Relaxed crystal structures

NaFe6Ge6 (Immm), relaxed in r2SCAN:
{"group": "Immm", "cell": {"a": 5.072, "b": 8.137, "c": 8.757}, "sites": [["Na", "2a", 0, 0, 0], ["Fe", "4h", 0, 0.2459, 0.5], ["Fe", "8k", 0.25, 0.25, 0.25], ["Ge", "4g", 0, 0.344, 0], ["Ge", "4i", 0, 0, 0.33], ["Ge", "4j", 0.5, 0, 0.1618]]}

La2FeGa10 (I4/mmm), relaxed in r2SCAN:
{"group": "I4/mmm", "cell": {"a": 4.37, "c": 26.23}, "sites": [["La", "4e", 0, 0, 0.144], ["Fe", "2a", 0, 0, 0], ["Ga", "4d", 0, 0.5, 0.25], ["Ga", "4e", 0, 0, 0.3027], ["Ga", "4e", 0, 0, 0.3959], ["Ga", "8g", 0, 0.5, 0.0497]]}
